Relaxed structures from a DFT study of the etch step (*N)3Si(NH2) + HF(g) → (*N)3SiF + NH3(g) (HF replacing NH2) on amorphous Si3N4 with 4.3 NH2 and 4.3 NH per nm²

They can include metastable forms, forms that only their symmetry keeps from distorting, and reference structures, such as a clean host or a free molecule. Many lattices were held, and may come from another functional. Learned potentials proposed many of the starting structures, and made any amorphous part.

A slab (1 F, 29 H, 46 N and 31 Si atoms), relaxed in r2SCAN+rVV10 with the first 39 atoms held:
107
Lattice="10.7284 0 0 0.5929 10.8538 0 0 0 25" pbc="T T F"
H 2.188 4.547 6
H 5.754 2.33 6.18
H 10.494 4.261 6.169
H 3.997 7.335 6.398
H 6.981 8.052 6.418
H 3.483 2.948 6.589
H 6.258 10.457 6.727
H 5.228 4.859 6.786
Si 1.007 4.577 6.898
H 1.956 8.568 7.009
H 10.335 1.802 7.179
N 3.734 6.919 7.282
Si 5.192 1.868 7.478
N 3.711 2.662 7.536
N 8.811 6.255 7.483
H 2.967 10.382 7.474
N 5.474 0.144 7.553
H 8.732 0.884 7.606
H 11.187 8.916 7.608
N 0.959 6.191 7.706
Si 7.428 7.49 7.714
N 8.138 0.096 7.828
Si 4.791 5.75 7.882
Si 2.231 7.385 7.867
N 10.335 8.554 8.019
N 1.193 3.546 8.275
Si 10.277 6.88 8.401
N 3.258 10.443 8.433
Si 10.619 2.415 8.501
N 6.178 6.616 8.522
Si 6.697 0.455 8.707
N 6.376 2.136 8.839
Si 2.889 3.427 8.774
Si 9.291 9.658 8.783
Si 8.696 4.95 8.914
N 7.897 8.588 8.904
N 9.094 3.269 8.985
N 3.942 4.813 9.137
N 2.371 7.853 9.543
Si 2.256 0.792 9.623
N 0.537 1.143 9.568
Si 3.48 9.264 9.634
Si 7.49 3.031 9.838
N 9.795 5.957 9.78
N 7.273 4.743 9.892
N 3.101 2.243 9.974
N 4.977 8.632 9.999
Si 6.636 8.923 10.036
Si 6.422 6.199 10.216
N 7.101 10.534 10.344
N 9.648 10.523 10.319
Si 3.915 5.085 10.822
N 3.396 10.55 10.832
Si 10.511 0.31 10.92
Si 1.964 7.047 11.075
N 7.018 7.601 11.109
N 2.284 5.33 11.244
N 5.011 6.274 11.249
Si 10.037 5.753 11.442
N 7.761 2.473 11.467
Si 8.424 10.351 11.51
Si 3.608 2.426 11.623
N 4.593 3.776 11.615
Si 4.709 7.941 11.609
N 11.101 7.076 11.678
N 0.939 9.736 11.684
N 10.514 4.134 11.837
N 3.032 7.969 12.129
N 4.717 1.262 12.256
N 10.426 1.409 12.262
Si 9.408 2.81 12.275
Si 4.341 10.71 12.302
Si 1.461 4.217 12.365
Si 10.635 8.555 12.39
N 8.96 8.875 12.383
Si 6.422 1.777 12.542
N 2.149 2.619 12.504
H 5.052 4 12.492
N 8.731 6.045 12.508
Si 7.917 7.522 12.545
N 5.231 9.274 12.606
Si 2.153 9.331 12.839
N 7.373 0.396 12.909
H 8.613 5.355 13.243
Si 1.165 1.362 13.374
N 2.914 10.814 13.383
H 5.741 9.115 13.47
H 7.74 10.633 13.68
N 6.181 2.859 13.846
N 9.01 3.265 13.913
N 1.566 5.04 13.894
H 2.208 5.823 13.896
N 0.893 8.621 13.86
N 7.034 7.648 14.04
H 6.878 3.518 14.157
H 6.373 6.903 14.235
H 5.358 2.792 14.424
H 9.825 3.613 14.41
H 1.049 7.751 14.356
H 9.714 0.664 14.476
H 8.54 2.579 14.491
H 11.26 10.155 14.594
N 10.656 0.341 14.681
F 1.106 2.377 14.691
H 1.735 4.446 14.694
H 7.636 7.754 14.849
H 0.168 0.602 15.632

A slab (1 F, 29 H, 46 N and 31 Si atoms), relaxed in r2SCAN+rVV10 with the first 39 atoms held:
107
Lattice="10.7284 0 0 0.5929 10.8538 0 0 0 25" pbc="T T F"
H 2.188 4.547 6
H 5.754 2.33 6.18
H 10.494 4.261 6.169
H 3.997 7.335 6.398
H 6.981 8.052 6.418
H 3.483 2.948 6.589
H 6.258 10.457 6.727
H 5.228 4.859 6.786
Si 1.007 4.577 6.898
H 1.956 8.568 7.009
H 10.335 1.802 7.179
N 3.734 6.919 7.282
Si 5.192 1.868 7.478
N 3.711 2.662 7.536
N 8.811 6.255 7.483
H 2.967 10.382 7.474
N 5.474 0.144 7.553
H 8.732 0.884 7.606
H 11.187 8.916 7.608
N 0.959 6.191 7.706
Si 7.428 7.49 7.714
N 8.138 0.096 7.828
Si 4.791 5.75 7.882
Si 2.231 7.385 7.867
N 10.335 8.554 8.019
N 1.193 3.546 8.275
Si 10.277 6.88 8.401
N 3.258 10.443 8.433
Si 10.619 2.415 8.501
N 6.178 6.616 8.522
Si 6.697 0.455 8.707
N 6.376 2.136 8.839
Si 2.889 3.427 8.774
Si 9.291 9.658 8.783
Si 8.696 4.95 8.914
N 7.897 8.588 8.904
N 9.094 3.269 8.985
N 3.942 4.813 9.137
N 2.371 7.853 9.543
Si 2.26 0.792 9.618
N 0.537 1.132 9.558
Si 3.488 9.259 9.629
Si 7.498 3.032 9.841
N 9.796 5.97 9.783
N 7.272 4.744 9.886
N 3.072 2.261 9.999
N 4.98 8.62 9.996
Si 6.636 8.919 10.038
Si 6.426 6.202 10.217
N 9.638 10.507 10.315
N 7.098 10.531 10.351
Si 3.93 5.088 10.826
N 3.425 10.555 10.811
Si 10.517 0.257 10.886
Si 1.975 7.054 11.098
N 7.03 7.597 11.109
N 5.016 6.281 11.249
N 2.305 5.332 11.274
Si 10.032 5.737 11.435
N 7.799 2.483 11.464
Si 8.418 10.311 11.522
Si 3.662 2.448 11.619
N 4.644 3.787 11.601
Si 4.711 7.942 11.621
N 0.964 9.674 11.602
N 10.524 4.108 11.786
N 0.393 7.029 11.761
N 3.036 7.986 12.139
N 4.744 1.268 12.238
N 10.485 1.347 12.259
Si 9.441 2.776 12.272
Si 4.382 10.706 12.266
Si 1.439 4.249 12.377
Si 10.649 8.553 12.402
N 8.983 8.84 12.363
Si 6.463 1.755 12.539
H 5.119 3.993 12.479
N 8.716 6.004 12.495
Si 7.93 7.501 12.546
N 2.225 2.702 12.583
N 5.233 9.271 12.607
Si 2.148 9.361 12.824
N 7.311 0.318 12.888
Si 1.28 1.387 13.185
H 8.593 5.321 13.236
N 2.926 10.836 13.31
H 5.877 9.17 13.384
H 7.788 0.179 13.785
N 6.244 2.876 13.817
N 9.096 3.189 13.926
N 0.864 8.795 13.868
N 1.337 4.865 13.991
N 7.068 7.647 14.034
H 1.123 5.852 14.074
H 7.065 3.356 14.169
H 9.922 3.615 14.345
H 6.489 6.877 14.345
H 8.837 2.39 14.501
H 5.583 2.63 14.541
H 2.106 4.628 14.604
H 0.997 8.095 14.586
F 0.834 1.73 14.687
H 7.596 8.019 14.812
H 10.238 10.178 14.96
N 9.079 0.044 15.417
H 9.757 0.739 15.718
H 9.288 10.487 16.262

A slab (1 F, 29 H, 46 N and 31 Si atoms), relaxed in r2SCAN+rVV10 with the first 39 atoms held:
107
Lattice="10.7284 0 0 0.5929 10.8538 0 0 0 25" pbc="T T F"
H 2.188 4.547 6
H 5.754 2.33 6.18
H 10.494 4.261 6.169
H 3.997 7.335 6.398
H 6.981 8.052 6.418
H 3.483 2.948 6.589
H 6.258 10.457 6.727
H 5.228 4.859 6.786
Si 1.007 4.577 6.898
H 1.956 8.568 7.009
H 10.335 1.802 7.179
N 3.734 6.919 7.282
Si 5.192 1.868 7.478
N 3.711 2.662 7.536
N 8.811 6.255 7.483
H 2.967 10.382 7.474
N 5.474 0.144 7.553
H 8.732 0.884 7.606
H 11.187 8.916 7.608
N 0.959 6.191 7.706
Si 7.428 7.49 7.714
N 8.138 0.096 7.828
Si 4.791 5.75 7.882
Si 2.231 7.385 7.867
N 10.335 8.554 8.019
N 1.193 3.546 8.275
Si 10.277 6.88 8.401
N 3.258 10.443 8.433
Si 10.619 2.415 8.501
N 6.178 6.616 8.522
Si 6.697 0.455 8.707
N 6.376 2.136 8.839
Si 2.889 3.427 8.774
Si 9.291 9.658 8.783
Si 8.696 4.95 8.914
N 7.897 8.588 8.904
N 9.094 3.269 8.985
N 3.942 4.813 9.137
N 2.371 7.853 9.543
Si 2.257 0.795 9.614
N 0.536 1.136 9.562
Si 3.483 9.259 9.628
Si 7.494 3.031 9.838
N 9.803 5.962 9.788
N 7.273 4.741 9.889
N 3.078 2.256 9.991
N 4.979 8.631 10
Si 6.64 8.916 10.039
Si 6.425 6.199 10.216
N 7.1 10.53 10.343
N 9.641 10.517 10.317
Si 3.916 5.098 10.823
N 3.41 10.557 10.812
Si 10.519 0.269 10.896
Si 1.96 7.066 11.099
N 7.036 7.59 11.099
N 5.012 6.284 11.244
N 2.287 5.347 11.258
N 7.784 2.466 11.461
Si 10.037 5.746 11.451
Si 8.42 10.34 11.514
Si 3.651 2.449 11.614
N 4.624 3.795 11.599
Si 4.704 7.941 11.613
N 0.966 9.689 11.615
N 10.529 4.117 11.833
N 11.107 7.06 11.76
N 3.035 7.991 12.138
N 4.744 1.268 12.22
Si 4.398 10.703 12.234
N 10.468 1.357 12.266
Si 9.427 2.782 12.279
Si 1.471 4.263 12.395
Si 10.635 8.58 12.427
N 8.957 8.865 12.379
Si 6.446 1.782 12.547
H 5.068 4.013 12.489
N 8.722 6.022 12.509
Si 7.917 7.508 12.547
N 2.215 2.687 12.562
N 5.264 9.276 12.584
Si 2.148 9.356 12.831
N 7.378 0.393 12.899
Si 1.249 1.415 13.218
H 8.59 5.329 13.24
N 2.959 10.828 13.323
H 5.752 9.118 13.461
H 7.843 10.681 13.727
N 6.167 2.877 13.829
N 9.005 3.203 13.913
N 0.866 8.818 13.876
N 1.64 4.965 13.951
N 7.031 7.636 14.032
H 1.349 5.922 14.092
H 6.908 3.447 14.209
H 6.415 6.869 14.278
H 8.575 2.441 14.43
H 9.85 3.455 14.421
H 5.399 2.705 14.463
H 0.963 8.167 14.642
H 3.012 0.174 14.765
N 0.799 1.818 14.831
H 1.448 4.385 14.757
H 7.591 7.874 14.842
H 10.74 1.287 15.185
H 1.568 1.714 15.489
F 3.473 0.44 15.594

A slab (1 F, 29 H, 46 N and 31 Si atoms), relaxed in r2SCAN+rVV10 with the first 39 atoms held:
107
Lattice="10.7284 0 0 0.5929 10.8538 0 0 0 25" pbc="T T F"
H 2.188 4.547 6
H 5.754 2.33 6.18
H 10.494 4.261 6.169
H 3.997 7.335 6.398
H 6.981 8.052 6.418
H 3.483 2.948 6.589
H 6.258 10.457 6.727
H 5.228 4.859 6.786
Si 1.007 4.577 6.898
H 1.956 8.568 7.009
H 10.335 1.802 7.179
N 3.734 6.919 7.282
Si 5.192 1.868 7.478
N 3.711 2.662 7.536
N 8.811 6.255 7.483
H 2.967 10.382 7.474
N 5.474 0.144 7.553
H 8.732 0.884 7.606
H 11.187 8.916 7.608
N 0.959 6.191 7.706
Si 7.428 7.49 7.714
N 8.138 0.096 7.828
Si 4.791 5.75 7.882
Si 2.231 7.385 7.867
N 10.335 8.554 8.019
N 1.193 3.546 8.275
Si 10.277 6.88 8.401
N 3.258 10.443 8.433
Si 10.619 2.415 8.501
N 6.178 6.616 8.522
Si 6.697 0.455 8.707
N 6.376 2.136 8.839
Si 2.889 3.427 8.774
Si 9.291 9.658 8.783
Si 8.696 4.95 8.914
N 7.897 8.588 8.904
N 9.094 3.269 8.985
N 3.942 4.813 9.137
N 2.371 7.853 9.543
Si 2.264 0.794 9.617
N 0.541 1.142 9.569
Si 3.485 9.26 9.628
Si 7.497 3.028 9.844
N 9.797 5.97 9.784
N 7.276 4.741 9.897
N 3.09 2.254 9.986
N 4.979 8.625 9.995
Si 6.638 8.918 10.038
Si 6.423 6.199 10.215
N 7.102 10.53 10.343
N 9.644 10.527 10.317
Si 3.921 5.091 10.826
N 3.427 10.557 10.809
Si 10.526 0.268 10.903
Si 1.964 7.061 11.102
N 7.031 7.591 11.099
N 5.011 6.282 11.247
N 2.295 5.337 11.278
Si 10.029 5.748 11.441
N 7.793 2.46 11.468
Si 8.422 10.342 11.511
Si 3.664 2.445 11.609
N 4.64 3.79 11.597
Si 4.702 7.943 11.611
N 0.962 9.677 11.607
N 10.509 4.112 11.788
N 11.109 7.048 11.762
N 3.035 7.986 12.141
N 4.743 1.265 12.235
N 10.49 1.353 12.288
Si 9.438 2.769 12.278
Si 4.384 10.702 12.262
Si 1.431 4.235 12.365
Si 10.635 8.573 12.421
N 8.958 8.862 12.371
N 2.213 2.692 12.533
H 5.094 4.003 12.483
N 8.736 6.035 12.521
Si 7.914 7.514 12.543
Si 6.449 1.776 12.567
N 5.263 9.273 12.585
Si 2.143 9.355 12.83
N 7.39 0.389 12.903
Si 1.306 1.386 13.215
H 8.511 5.301 13.183
N 2.943 10.814 13.312
H 5.769 9.116 13.452
H 7.872 10.675 13.732
N 6.179 2.861 13.853
N 9.067 3.237 13.913
N 0.861 8.807 13.874
N 1.331 4.793 14.004
N 7.023 7.635 14.03
H 1.058 5.762 14.126
H 6.929 3.411 14.242
H 6.358 6.895 14.227
H 9.824 3.782 14.32
H 5.361 2.765 14.444
H 8.769 2.509 14.55
H 2.144 4.587 14.578
H 0.973 8.124 14.611
H 7.607 7.763 14.848
N 1.096 1.735 14.918
H 0.429 2.457 15.161
H 2.506 2.367 15.31
H 0.902 0.9 15.463
F 3.354 2.845 15.506
